Relaxed structures: Ba3Be on amorphous ZrO2

The learned potential PET-MAD made the oxide and the electrode by melting and quenching. DFT then relaxed the atoms toward forces of 0.1 eV/Å.

A periodic stack of oxide and electrode (Ba19Be6O84Zr42), relaxed in r2SCAN:
151
Lattice="10.5 0 0 0 10.5 0 0 0 25.8293" pbc="T T T"
O 8.485 0.561 0.087
O 1.386 2.195 0.057
O 2.649 7.293 0.128
Zr 9.813 9.276 0.117
Zr 3.371 9.511 0.237
Zr 3.324 2.562 0.369
O 8.167 8.106 0.47
Zr 0.968 5.773 0.575
Zr 6.717 1.155 1.046
Zr 9.999 2.22 1.077
O 4.879 8.326 1.144
O 5.246 2.902 1.279
O 0.145 7.574 1.341
O 0.18 0.22 1.429
O 3.221 0.658 1.447
O 8.008 2.864 1.478
Zr 6.607 4.489 1.527
O 4.921 5.787 1.52
O 0.255 4.147 1.65
Zr 6.759 8.08 2.087
O 2.461 8.888 2.215
O 7.261 9.995 2.211
O 2.767 3.049 2.318
O 7.672 6.105 2.338
O 2.02 5.96 2.415
Zr 3.731 7.161 2.559
Zr 1.739 0.373 2.844
O 5.887 1.294 3.072
O 0.333 2.137 3.242
Zr 0.812 7.64 3.275
Zr 4.474 2.741 3.412
Zr 1.364 4.068 3.532
O 6.114 4.099 3.648
O 5.363 7.443 3.697
O 0.198 5.748 4.143
Zr 8.654 5.94 4.074
O 9.364 7.886 4.054
Zr 7.093 0.143 4.234
O 9.086 0.377 4.172
O 3.098 1.136 4.244
O 0.922 9.552 4.164
O 3.247 4.298 4.437
O 2.662 7.45 4.407
O 8.725 4.053 4.936
Zr 9.667 2.139 5.092
O 4.943 2.561 5.457
O 0.873 3.359 5.522
Zr 6.218 7.995 5.471
Zr 6.648 3.819 5.611
O 7.3 6.197 5.55
Zr 9.868 9.357 5.571
O 5.541 10.17 5.646
O 7.559 1.926 5.676
Zr 3.877 0.713 6.039
O 7.9 9.172 6.068
Zr 2.601 7.776 6.33
Zr 3.395 4.024 6.409
O 0.501 7.928 6.505
O 10.04 0.712 6.561
O 4.626 7.737 6.704
O 2.681 9.828 6.789
O 5.232 4.613 6.929
O 2.531 5.783 7.012
Ba 10.448 5.335 7.153
O 3.234 2.193 7.417
Ba 7.548 0.559 7.899
Ba 1.143 0.944 8.47
Ba 5.126 6.367 8.807
Ba 4.25 2.429 9.923
Be 0.541 3.819 10.403
Ba 8.999 7.864 10.414
Be 2.373 4.948 10.654
Ba 2.192 8.169 11.361
Ba 7.982 4.275 11.555
Be 0.621 5.375 11.865
Be 1.777 3.359 12.001
Ba 10.128 0.918 12.461
Be 10.07 6.898 13.09
Ba 3.82 5.406 13.51
Ba 3.891 0.992 13.68
Ba 7.117 8.481 13.904
Ba 10.491 4.191 14.79
Ba 0.571 8.636 15.831
Ba 6.656 5.605 17.119
Ba 7.275 1.776 17.325
Ba 3.013 2.876 17.718
O 5.479 3.553 18.131
O 0.257 7.647 18.114
Ba 4.97 9.163 18.302
Zr 10.29 5.71 18.488
O 8.345 5.801 19.2
O 5.46 6.617 19.193
O 10.394 3.945 19.598
O 1.491 10.207 19.584
O 1.572 6.06 19.704
O 4.772 1.223 19.763
Zr 1.04 8.255 19.901
O 3.126 8.278 19.905
Be 8.097 9.463 19.871
O 7.433 2.512 19.993
Ba 9.996 1.344 20.074
Zr 5.499 3.341 20.102
O 2.063 2.331 20.207
O 3.627 4.37 20.288
Zr 3.78 6.451 20.435
O 9.388 8.696 20.357
Zr 7.008 6.845 20.643
O 6.727 9.028 20.554
Zr 2.887 0.587 20.758
Zr 1.509 4.276 20.91
Zr 8.584 4.358 20.904
Zr 6.514 0.636 21.013
O 6.449 4.844 21.227
O 5.152 7.239 21.712
O 10.275 5.142 21.826
O 0.901 8.272 22.012
O 5.701 2.418 22.146
O 4.531 10.407 22.116
O 2.595 5.999 22.16
O 1.661 0.64 22.317
O 8.946 2.797 22.387
Zr 9.469 8.857 22.431
O 7.757 7.702 22.622
O 1.447 3.426 22.88
Zr 5.694 8.637 22.981
O 8.109 5.074 23.243
O 6.798 10.453 23.167
Zr 6.327 4.065 23.466
O 4.875 5.391 23.615
Zr 8.396 1.312 23.697
Zr 10.056 4.285 23.703
Zr 2.949 4.655 23.742
Zr 5.028 1.162 23.799
Zr 1.957 7.538 23.78
O 9.865 10.35 23.894
O 3.886 8.44 24.095
Zr 1.189 0.925 24.199
O 4.258 3.019 24.296
O 1.132 5.69 24.281
O 9.864 7.841 24.302
O 6.775 2.294 24.577
O 6.219 7.605 24.628
O 3.185 0.78 24.683
O 9.859 2.457 24.732
Zr 8.111 6.717 24.677
O 1.436 9.476 25.078
Zr 4.568 6.542 25.347
O 6.664 5.122 25.437
O 9.515 5.348 25.439
O 5.391 0.226 25.65
O 2.854 4.605 25.816

A periodic stack of oxide and electrode (Ba19Be6O84Zr42), relaxed in r2SCAN:
151
Lattice="10.5 0 0 0 10.5 0 0 0 26.2827" pbc="T T T"
Zr 6.818 1.238 0.013
O 2.765 1.457 0.419
Zr 1.656 3.228 0.379
Zr 9.155 3.518 0.587
O 0.219 4.975 0.806
Zr 9.143 9.107 0.829
O 2.998 6.922 1.178
O 0.186 7.456 1.191
O 8.191 5.321 1.437
O 5.602 5.126 1.497
O 5.486 1.467 1.623
Zr 1.881 8.645 1.641
O 0.135 2.547 1.714
O 7.6 2.761 1.736
O 8.29 0.302 1.827
O 0.32 10.023 1.76
Zr 3.709 5.376 2.286
Zr 3.583 1.308 2.359
O 2.844 3.359 2.377
O 3.541 9.758 2.357
O 8.58 7.878 2.53
Zr 9.836 6.117 2.562
Zr 10.139 0.993 3.041
Zr 6.921 4.397 3
Zr 6.837 1.036 3.199
O 1.634 5.416 3.35
O 8.959 4.477 3.603
O 4.112 7.018 3.615
O 6.489 9.474 3.608
O 1.904 1.176 3.689
O 1.707 8.442 3.771
O 4.769 4.492 3.92
O 4.854 1.038 4.054
Zr 4.53 9.067 4.095
O 6.758 2.806 4.293
Zr 1.731 3.362 4.274
O 6.971 6.05 4.286
O 8.524 0.782 4.375
Zr 7.702 7.94 4.426
O 9.89 6.692 4.542
O 10.454 2.616 4.655
Zr 1.54 6.752 4.986
Zr 1.552 10.024 5.199
Zr 5.009 6.057 5.342
Zr 5.038 2.728 5.501
O 5.74 7.973 5.527
Zr 9.423 4.656 5.624
O 3.553 9.812 5.629
O 3.018 2.852 5.684
O 0.901 4.854 5.859
Zr 9.528 1.271 6.077
O 3.174 6.367 6.123
O 8.302 8.564 6.184
O 1.02 8.23 6.36
O 5.51 4.481 6.485
O 8.837 3.055 6.71
O 0.876 0.539 6.845
O 5.402 1.68 7.105
O 8.623 5.701 7.144
Zr 9.862 9.025 7.342
Ba 6.239 9.655 7.49
O 8.743 0.289 7.725
Ba 2.93 1.487 8.097
Be 8.948 6.491 8.346
Ba 7.015 3.706 8.362
Ba 1.976 6.187 8.409
Be 9.718 7.926 9.619
Ba 9.462 0.908 10.09
Ba 5.846 6.063 11.657
Ba 1.81 8.827 11.734
Be 7.482 3.004 11.812
Ba 9.751 5.554 11.894
Ba 5.669 0.168 12.195
Ba 2.711 3.151 12.868
Ba 9.927 1.28 14.153
Be 2.819 0.202 14.296
Ba 6.278 3.24 14.778
Ba 3.428 7.38 15.145
Be 4.262 0.264 15.805
Ba 7.043 9.126 16.293
Ba 10.217 5.178 16.469
Ba 1.269 9.628 17.156
Be 4.301 9.778 17.814
Ba 3.467 2.315 18.282
Ba 7.754 1.744 18.684
O 0.281 5.284 18.835
O 7.488 9.231 18.849
Ba 5.67 6.05 18.886
O 3.324 4.927 19.161
O 3.527 10.14 19.158
Zr 1.975 6.432 19.291
O 1.013 8.412 19.623
Zr 9.262 8.92 19.688
O 5.403 3.437 19.893
O 8.255 3.888 19.994
Zr 5.722 9.51 19.993
O 9.253 0.309 20.374
O 9.131 6.899 20.382
O 3.556 7.508 20.368
Zr 9.81 4.98 20.636
O 2.405 2.375 20.84
Zr 2.485 9.277 20.826
O 6.44 0.697 20.893
O 6.261 7.776 20.905
Zr 3.558 4.12 21.081
O 1.601 5.49 21.063
Zr 6.653 3.929 21.454
O 5.161 5.48 21.542
O 4.369 9.675 21.746
O 1.271 10.339 22.123
Zr 8.343 0.526 22.196
Zr 8.175 7.397 22.173
O 0.102 3.899 22.312
O 8.198 5.184 22.272
Zr 4.613 7.409 22.344
O 4.938 3.059 22.459
O 2.139 7.892 22.523
Zr 1.419 1.99 22.555
O 7.628 2.534 22.603
Zr 5.09 0.954 22.741
O 9.04 9.191 22.908
O 9.94 1.514 23.088
O 2.568 3.834 23.132
Zr 1.566 5.678 23.167
O 10.137 6.917 23.2
O 6.533 7.423 23.397
O 6.7 10.424 23.445
Zr 0.488 8.812 23.48
O 3.015 1.223 23.637
Zr 9.136 3.491 23.731
O 3.81 6.052 23.782
O 4.375 8.699 24.183
Zr 4.37 3.765 24.427
O 6.05 4.639 24.796
O 1.58 6.799 24.926
Zr 6.537 8.826 24.916
O 5.192 1.908 24.976
O 0.286 3.063 25.231
O 8.727 4.94 25.233
Zr 3.742 0.152 25.267
O 8.2 2.42 25.414
Zr 3.512 7.287 25.447
O 10.357 8.793 25.358
Zr 10.159 6.517 25.515
O 7.955 10.097 25.748
O 8.113 7.498 25.867
O 3.21 4.385 26.054
O 5.501 7.289 26.063
O 2.584 9.107 26.055
O 5.477 10.099 26.137
Zr 6.846 5.824 26.159

A periodic stack of oxide and electrode (Ba19Be6O84Zr42), relaxed in r2SCAN:
151
Lattice="10.5 0 0 0 10.5 0 0 0 26.7971" pbc="T T T"
Zr 3.973 4.171 0.233
Zr 7.313 9.56 0.255
Zr 7.289 2.292 0.354
O 8.935 3.645 0.356
O 1.522 8.076 0.509
O 2.409 5.402 0.648
O 0.752 0.74 0.844
O 5.466 5.5 0.768
O 8.501 0.833 1.055
O 5.875 0.403 1.216
O 9.666 9.026 1.2
O 3.193 10.25 1.345
O 0.028 5.89 1.677
O 0.626 3.187 1.82
O 7.891 5.918 1.754
O 4.568 8.125 1.899
O 6.801 3.327 2.025
Zr 2.205 1.553 2.188
Zr 2.541 8.482 2.217
O 7.054 8.603 2.186
O 3.517 3.608 2.314
Zr 5.997 6.769 2.352
Zr 9.972 0.359 2.498
Zr 9.059 4.255 2.537
Zr 1.682 4.946 2.542
Zr 9.13 7.475 2.6
Zr 5.346 9.878 3.054
Zr 5.308 2.61 3.186
O 1.4 10.026 3.205
O 2.553 6.633 3.352
O 4.017 1.008 3.47
O 6.596 1.054 3.647
O 9.235 9.511 3.949
O 9.304 1.655 4.025
O 0.202 4.396 4.082
O 3.692 9.079 4.115
O 5.276 6.735 4.249
O 7.865 7.037 4.197
O 10.489 7.278 4.16
O 1.964 2.123 4.324
O 7.922 4.293 4.263
O 6.263 9.437 4.836
O 5.279 3.461 4.916
Zr 2.572 0.145 5.025
Zr 7.863 0.269 5.035
Zr 9.294 5.716 5.143
Zr 0.211 2.554 5.311
Zr 3.449 7.16 5.286
Zr 10.431 8.7 5.591
Zr 6.675 7.623 5.734
O 0.578 0.398 5.925
O 1.981 8.608 5.879
Zr 7.156 3.716 6.093
O 3.118 5.348 6.243
O 7.5 1.697 6.402
Zr 3.596 3.301 6.376
O 9.405 3.912 6.371
O 8.294 9.113 6.433
O 3.592 1.146 6.516
O 7.327 5.8 6.577
O 4.869 7.613 6.677
O 1.535 3.038 6.827
O 10.055 7.044 6.757
O 5.525 3.548 7.373
Ba 0.883 5.129 8.048
Ba 5.719 1.075 8.264
Ba 1.546 1.013 8.52
Ba 5.149 5.789 8.555
Ba 8.836 8.163 8.908
Ba 9.1 3.508 11.79
Ba 3.853 3.268 11.869
Ba 3.9 8.999 11.879
Ba 7.29 0.247 13.786
Ba 1.317 6.392 14.027
Ba 6.677 6.503 14.139
Ba 1.58 0.626 14.533
Be 3.94 8.398 15.126
Be 4.75 10.294 15.56
Ba 5.351 2.786 16.245
Be 5.501 8.6 16.553
Be 6.479 10.425 16.899
Ba 8.851 8.355 17.748
Be 4.483 10.111 17.732
Ba 2.121 8.151 17.823
Ba 9.838 4.505 17.897
Be 6.125 9.192 18.583
Ba 5.389 6.182 18.758
Ba 2.232 1.808 18.972
O 0.822 6.117 19.376
O 3.141 4.258 20.028
O 3.514 7.557 20.124
O 1.908 9.935 20.076
O 6.178 3.927 20.285
O 9.576 8.411 20.339
Ba 7.045 1.233 20.393
Zr 4.017 9.582 20.382
O 4.287 1.563 20.611
O 0.133 1.518 20.728
Zr 2.372 6.053 20.809
O 9.209 4.463 20.857
Zr 10.054 6.478 21.053
Zr 0.23 9.916 21.195
Zr 4.43 3.408 21.324
Zr 7.348 5.037 21.495
Zr 7.534 8.338 21.478
O 5.705 9.469 21.608
Zr 10.311 3.04 21.967
O 6.204 6.681 21.967
O 1.251 7.712 21.974
O 8.678 10.211 21.953
O 0.956 4.92 22.177
O 3.612 5.349 22.404
O 8.876 7.05 22.73
O 3.324 10.017 22.666
O 5.947 4.097 22.89
O 8.797 2.403 22.983
O 6.399 1.156 23.091
O 0.809 10.173 23.084
O 3.618 2.771 23.175
O 1.175 2.606 23.401
O 7.203 8.987 23.646
Zr 5.14 6.111 23.687
Zr 2.064 8.327 23.73
Zr 5.282 9.784 23.654
Zr 2.364 0.958 23.77
Zr 2.247 4.411 23.81
O 4.215 7.913 23.837
Zr 8.388 0.601 23.876
Zr 5.647 2.63 24.376
O 4.302 0.941 24.623
O 6.897 6.224 24.63
O 2.106 6.401 24.565
Zr 8.569 7.664 24.652
O 4.155 4.589 24.997
O 0.272 8.072 24.953
O 10.249 1.183 25.299
O 2.223 10.013 25.284
O 7.138 1.149 25.441
O 0.984 4.285 25.491
O 8.817 9.61 25.464
O 6.904 3.754 25.576
O 9.384 6.042 25.754
O 5.526 9.542 25.851
Zr 0.863 6.343 26.266
Zr 0.271 9.764 26.286
Zr 7.556 5.443 26.484
O 7.498 7.633 26.546
Zr 4.275 0.472 26.649
O 5.11 2.435 26.641
Zr 0.386 2.656 26.564
O 2.521 2.366 26.736

A periodic stack of oxide and electrode (Ba19Be6O84Zr42), relaxed in r2SCAN:
151
Lattice="10.5 0 0 0 10.5 0 0 0 26.0154" pbc="T T T"
O 6.053 4.002 0.037
Zr 0.114 7.388 0.04
O 7.97 0.191 0.138
Zr 7.161 8.791 0.052
Zr 7.659 5.399 0.166
Zr 6.877 2.072 0.312
O 8.64 3.227 0.252
O 2.166 6.074 0.372
Zr 4.223 5.878 0.508
O 10.402 1.45 1.042
O 8.421 7.386 1.098
O 3.849 7.942 1.162
O 2.612 0.221 1.302
O 0.585 3.885 1.346
O 10.427 9.267 1.419
O 5.302 1.594 1.664
O 3.497 4.247 1.695
O 6.151 9.188 1.89
O 0.339 6.758 2.033
O 5.495 6.139 2.126
O 8.007 4.742 2.155
O 7.725 1.854 2.268
Zr 9.341 3.09 2.293
Zr 1.679 5.254 2.365
Zr 0.996 0.332 2.488
Zr 3.965 2.56 2.836
Zr 9.564 8.025 3.04
Zr 6.589 0.319 3.068
Zr 4.707 7.948 3.1
O 8.415 9.722 3.449
O 2.254 1.685 3.576
Zr 6.65 5.305 3.557
O 2.936 6.719 3.614
O 10.194 1.657 3.658
O 10.39 4.323 3.76
O 5.173 3.849 4.002
O 8.043 6.875 4.039
O 2.471 4.194 4.141
O 0.494 9.499 4.084
O 5.015 1.258 4.254
O 5.853 9.242 4.404
O 0.076 7.007 4.712
O 5.496 6.606 4.808
O 7.534 1.243 4.925
Zr 1.013 2.907 4.887
O 7.707 4.161 4.926
Zr 2.017 8.052 5.006
Zr 9.238 0.267 5.074
Zr 9.323 5.467 5.31
Zr 3.788 5.186 5.395
Zr 6.149 2.673 5.63
Zr 4.506 10.157 5.724
Zr 7.07 7.949 5.763
O 10.482 1.504 6.267
O 8.442 9.376 6.324
O 10.373 4.077 6.39
O 2.733 6.615 6.365
O 2.693 9.475 6.365
O 5.186 4.218 6.628
O 8.124 6.459 6.681
O 5.265 1.255 6.854
O 5.6 8.814 6.937
Be 10.017 2.734 7.283
Ba 0.936 0.061 8.274
Ba 1.058 5.269 8.408
Ba 7.103 0.018 8.472
Ba 3.959 2.747 8.648
Ba 6.976 5.223 8.605
Ba 3.844 7.863 8.583
Be 8.634 2.65 9.017
Be 0.111 2.635 9.558
Be 9.229 1.679 10.824
Ba 9.212 4.368 12.296
Ba 6.323 1.816 12.423
Ba 1.699 1.726 12.626
Ba 8.977 9.22 12.83
Ba 4.64 9.175 13.125
Ba 1.815 6.414 13.221
Ba 5.613 5.454 13.87
Be 7.016 10.16 15.251
Ba 8.7 2.178 16.331
Ba 0.95 9.727 16.657
Be 7.987 9.636 17.051
Ba 2.054 4.364 17.277
Ba 8.94 6.53 17.297
Ba 5.118 1.647 17.535
Ba 4.999 8.173 17.467
O 7.651 2.067 18.847
O 0.687 9.824 19.17
O 0.802 2.888 19.256
O 7.768 5.496 19.415
O 5.686 10.319 19.431
Zr 7.716 0.003 19.505
O 3.138 1.226 19.587
O 5.278 3.429 19.617
O 0.345 6.365 19.663
O 5.465 7.205 19.69
O 3.085 8.266 19.748
Zr 7.287 3.611 20.028
O 2.802 4.8 20.204
Zr 0.916 1.079 20.287
Zr 1.043 8.218 20.356
Zr 0.517 4.501 20.513
Zr 4.017 10.024 20.61
Zr 3.712 2.906 20.748
Zr 7.192 6.966 20.659
O 8.005 8.817 20.727
O 9.457 0.989 20.898
Zr 3.893 6.488 20.861
O 9.172 3.802 21.141
O 2.031 10.03 21.464
O 1.778 2.333 21.756
O 4.383 1.177 21.935
O 2.252 7.262 21.925
O 6.787 3.178 21.992
O 5.777 6.151 21.975
O 0.024 8.726 22.103
O 7.202 0.321 22.225
O 4.741 8.946 22.233
O 0.801 5.045 22.395
O 8.495 6.89 22.377
Zr 8.528 2.02 22.575
O 3.917 3.789 22.586
Zr 8.583 9.179 22.752
Zr 1.849 8.835 23.249
Zr 9.489 5.488 23.394
Zr 5.525 0.276 23.479
Zr 2.694 2.043 23.637
Zr 5.28 7.275 23.632
O 9.376 0.387 23.652
O 9.614 3.351 23.743
Zr 2.429 5.722 23.652
Zr 5.74 3.764 23.765
O 6.817 8.798 23.849
O 3.109 10.442 23.996
O 7.453 5.045 24.117
O 0.705 6.907 24.088
O 7.008 1.976 24.235
O 4.59 2.095 24.45
O 3.353 7.746 24.357
O 4.429 5.407 24.495
O 1.956 3.805 24.557
O 0.999 1.42 24.747
O 9.158 8.603 24.968
O 1.239 9.141 25.28
O 5.29 9.947 25.418
Zr 0.23 3.14 25.465
O 9.636 5.567 25.48
Zr 10.044 10.486 25.564
O 6.121 6.94 25.651
Zr 3.37 9.51 25.954

A periodic stack of oxide and electrode (Ba19Be6O84Zr42), relaxed in r2SCAN:
151
Lattice="10.5 0 0 0 10.5 0 0 0 26.6059" pbc="T T T"
Zr 9.531 0.31 0.245
Zr 1.763 8.113 0.199
Zr 2.021 2.888 0.301
Zr 7.345 3.653 0.406
Zr 9.643 5.913 0.509
O 0.112 9.227 0.673
O 5.918 0.006 0.807
O 3.422 1.513 1.015
O 0.623 4.422 1.035
O 8.479 1.927 1.105
O 3.349 4.33 1.138
O 3.321 6.891 1.12
O 0.576 1.509 1.211
O 5.784 7.846 1.31
O 5.894 2.455 1.367
O 5.901 5.033 1.466
O 2.804 9.449 1.451
O 0.67 6.973 1.725
O 8.573 4.427 1.892
O 8.632 6.953 1.916
O 8.4 9.902 1.888
Zr 6.976 0.876 2.314
Zr 2.03 5.494 2.308
Zr 2.179 0.756 2.512
Zr 10.164 3.038 2.481
Zr 4.274 8.419 2.51
Zr 4.918 3.648 2.797
Zr 9.612 8.468 2.852
Zr 7.254 6.048 3.214
O 0.677 9.819 3.415
O 3.52 2.134 3.523
O 0.602 4.568 3.635
O 2.803 7.246 3.576
O 5.812 10.007 3.552
O 3.322 4.649 3.749
O 8.731 1.831 3.793
O 6.06 2.097 3.88
O 5.385 7.345 3.931
O 0.901 1.852 3.977
O 3.244 10.004 4.07
O 5.827 4.742 4.241
O 8.532 5.122 4.629
O 8.758 9.504 4.609
O 0.209 7.405 4.675
Zr 6.924 8.582 4.762
Zr 4.546 0.963 4.855
Zr 1.858 8.635 4.936
Zr 10.117 0.541 4.951
Zr 2.081 3.339 4.991
Zr 3.99 6.143 5.145
Zr 10.422 5.477 5.439
Zr 7.491 2.22 5.516
O 2.176 5.314 5.823
O 3.394 2.238 6.078
O 0.355 3.553 6.117
O 3.32 7.874 6.119
O 0.787 9.883 6.15
Zr 7.282 5.797 6.246
O 5.989 1.113 6.277
O 8.943 1.22 6.464
O 5.199 5.73 6.736
O 7.094 7.869 6.666
O 7.321 3.697 6.8
O 9.268 5.984 7.047
Ba 9.447 8.654 7.544
Ba 4.985 3.27 7.941
Ba 9.461 3.503 8.338
Ba 4.827 7.849 8.256
Be 6.318 5.25 10.432
Be 6.743 3.357 11.311
Be 8.338 4.59 11.389
Be 5.011 6.675 11.407
Ba 7.913 7.747 11.521
Ba 5.37 0.519 11.903
Ba 9.655 1.533 11.943
Ba 3.175 4.287 11.928
Ba 2.069 8.431 12.046
Be 6.537 5.235 12.471
Ba 9.854 5.238 14.289
Ba 5.14 7.268 14.652
Ba 6.379 3.143 14.795
Ba 8.855 9.687 15.046
Ba 2.21 1.33 15.412
Ba 1.672 8.249 17.653
Ba 3.201 4.355 18.112
Ba 5.568 0.444 18.245
Ba 9.476 2.097 18.209
Ba 8.092 6.812 18.438
O 2.889 10.108 18.822
Be 2.458 1.048 19.154
O 7.524 1.531 19.676
O 2.32 7.668 20.057
O 4.264 5.29 20.256
O 9.894 6.856 20.292
O 7.931 4.581 20.511
O 1.411 4.706 20.535
O 6.521 7.117 20.509
O 4.974 10.025 20.64
O 9.885 2.96 20.8
Zr 2.908 9.476 20.841
Zr 1.489 2.587 20.956
Zr 6.069 5.184 21.079
Zr 9.781 5.102 21.303
Zr 2.731 6.127 21.305
Zr 7.918 2.306 21.396
Zr 6.331 8.794 21.529
O 8.361 9.225 21.553
O 1.038 9.736 21.741
O 5.981 3.118 21.773
Zr 10.107 8.236 21.837
Zr 4.669 1.294 21.883
O 3.315 2.835 21.879
O 4.079 7.898 22.198
O 6.644 0.553 22.367
O 1.162 6.98 22.551
O 8.914 6.583 22.782
O 9.085 1.414 22.917
O 3.335 10.367 22.855
O 1.186 2.045 23.021
O 5.984 5.54 23.021
O 0.093 4.534 23.073
O 2.896 5.104 23.112
O 8.068 3.673 23.326
O 6.809 8.48 23.529
Zr 8.211 10.235 23.556
Zr 1.219 0.085 23.75
O 10.029 9.308 23.707
O 4.75 2.014 23.878
Zr 2.913 3.104 23.854
Zr 6.124 3.581 24
Zr 9.855 3.023 24.218
Zr 1.329 5.85 24.224
Zr 7.435 6.569 24.183
Zr 3.925 8.48 24.178
O 2.14 9.236 24.996
O 1.351 3.898 25.112
O 10.389 1.176 25.174
O 2.953 6.858 25.205
O 4.991 9.883 25.218
O 2.713 1.593 25.292
O 4.248 4.08 25.265
O 5.417 7.319 25.269
O 6.641 2.305 25.521
O 6.606 5.004 25.52
O 8.002 10.135 25.585
O 0.383 6.776 25.744
O 9.114 4.17 25.833
O 8.09 7.258 25.929
Zr 4.814 1.25 26.076
Zr 6.54 8.778 26.341
Zr 4.637 5.722 26.435

A periodic stack of oxide and electrode (Ba19Be6O84Zr42), relaxed in r2SCAN:
151
Lattice="10.5 0 0 0 10.5 0 0 0 27.0616" pbc="T T T"
Zr 3.431 10.458 0.067
Zr 7.61 1.822 0.262
Zr 3.447 3.296 0.639
Zr 9.503 6.742 0.883
O 4.552 1.527 1.043
O 7.08 3.858 0.95
O 4.131 8.84 1.119
O 6.789 9.876 1.085
O 5.742 6.79 1.22
O 1.731 0.066 1.309
O 9.474 2.622 1.34
O 1.541 2.877 1.368
O 0.733 7.563 1.584
O 4.118 4.871 1.696
O 9.888 10.28 1.95
O 7.421 1.522 2.302
O 9.259 5.349 2.43
O 8.457 7.856 2.541
Zr 4.152 6.845 2.562
Zr 0.467 1.739 2.677
Zr 1.23 9.057 2.726
Zr 7.999 9.846 2.701
Zr 8.133 3.622 2.812
Zr 5.34 1.504 2.91
O 3.735 0.669 3.804
O 2.759 5.691 3.797
O 2.824 8.317 3.805
O 6.238 3.156 3.901
Zr 4.137 4.099 3.908
O 5.327 7.806 3.901
O 9.518 2.583 3.964
O 1.036 0.186 4.073
O 1.559 2.812 4.093
Zr 9.049 6.61 4.137
O 6.263 10.352 4.113
O 0.204 8.021 4.284
O 8.101 4.768 4.589
O 8.818 10.001 4.609
Zr 4.381 9.491 4.729
Zr 1.877 6.892 5.243
O 0.138 5.666 5.365
Zr 2.456 1.592 5.503
O 7.769 7.336 5.522
O 4.057 2.909 5.567
Zr 0.084 3.609 5.552
Zr 5.731 6.667 5.607
Zr 0.062 9.766 5.779
Zr 7.129 3.41 5.894
Zr 7.334 10.002 6.015
O 3.73 6.847 6.248
O 3.145 10.277 6.175
O 0.518 1.092 6.428
O 5.614 8.924 6.353
O 7.133 1.413 6.504
O 1.657 3.327 6.676
O 6.084 4.912 6.652
O 1.121 8.239 6.695
O 8.97 3.517 6.805
O 8.991 9.612 7.181
Ba 3.713 4.346 7.803
Ba 9.429 6.93 7.821
Ba 3.395 8.742 8.173
Ba 9.327 1.515 8.433
Ba 1.19 4.381 11.365
Ba 7.4 4.618 11.595
Ba 0.441 8.847 11.67
Ba 4.615 1.418 12.424
Ba 4.415 6.899 12.63
Ba 9.343 1.512 13.827
Be 5.573 4.145 14.146
Be 6.584 5.877 14.778
Ba 9.733 6.259 14.859
Be 7.477 3.921 15.031
Ba 2.756 3.764 15.203
Ba 2.381 9.377 15.437
Be 6.031 2.465 15.489
Ba 6.626 9.287 15.495
Be 4.89 6.455 15.892
Be 5.786 4.51 16.285
Ba 9.146 2.862 17.769
Ba 2.697 6.207 18.206
Ba 4.33 2.062 18.622
Ba 6.224 6.105 19.236
Ba 10.175 8.662 19.341
O 10.457 3.101 20.029
O 5.027 0.161 20.177
O 8.975 6.111 20.224
O 1.242 6.763 20.218
O 5.32 3.638 20.476
O 7.394 8.455 20.508
Zr 0.133 5.077 20.703
O 7.725 1.849 20.754
O 3.894 6.02 20.762
Zr 6.816 10.312 20.939
O 10.273 0.156 21.01
O 2.262 9.198 21.148
O 3.143 2.086 21.186
Zr 9.646 1.985 21.42
Zr 6.877 3.54 21.734
Zr 3.581 3.979 21.68
Zr 2.575 7.213 21.736
Zr 3.659 0.12 21.753
O 6.806 5.614 21.928
Zr 8.252 7.141 21.85
O 9.905 8.195 21.912
O 9.139 4.012 22.13
O 1.635 5.082 22.188
Zr 0.477 9.69 22.725
O 7.545 0.02 22.922
O 5.265 3.969 23.088
O 4.137 8.663 23.065
O 2.129 0.357 23.293
O 4.854 0.955 23.343
O 10.207 1.431 23.377
O 6.876 7.739 23.418
O 7.522 2.671 23.548
O 3.601 6.122 23.508
O 1.569 7.96 23.474
O 2.997 3.357 23.748
Zr 5.67 6.033 23.721
O 9.087 6.317 23.809
Zr 5.813 9.636 23.815
Zr 8.812 4.273 24.221
Zr 1.687 1.924 24.434
O 9.729 9.621 24.42
Zr 8.462 0.911 24.538
O 0.333 3.79 24.497
Zr 1.972 5.107 24.476
Zr 5.046 2.505 24.643
Zr 3.066 8.071 24.892
O 6.955 5.028 24.991
Zr 8.614 7.913 25.028
O 7.166 9.285 25.397
O 6.491 1.434 25.64
O 5.149 6.912 25.576
O 3.422 1.616 25.727
O 4.593 9.483 25.668
O 8.79 2.83 25.794
O 2.227 6.548 25.773
O 1.975 9.5 25.977
O 0.662 1.446 26.08
O 2.08 3.93 26.211
O 4.827 3.916 26.205
O 9.909 8.23 26.546
O 8.829 0.424 26.574
O 9.877 5.247 26.668
O 7.687 7.008 26.742
Zr 0.153 3.404 26.83
Zr 6.133 5.32 26.921
Zr 0.165 10.08 26.898
Zr 5.942 8.453 27.029
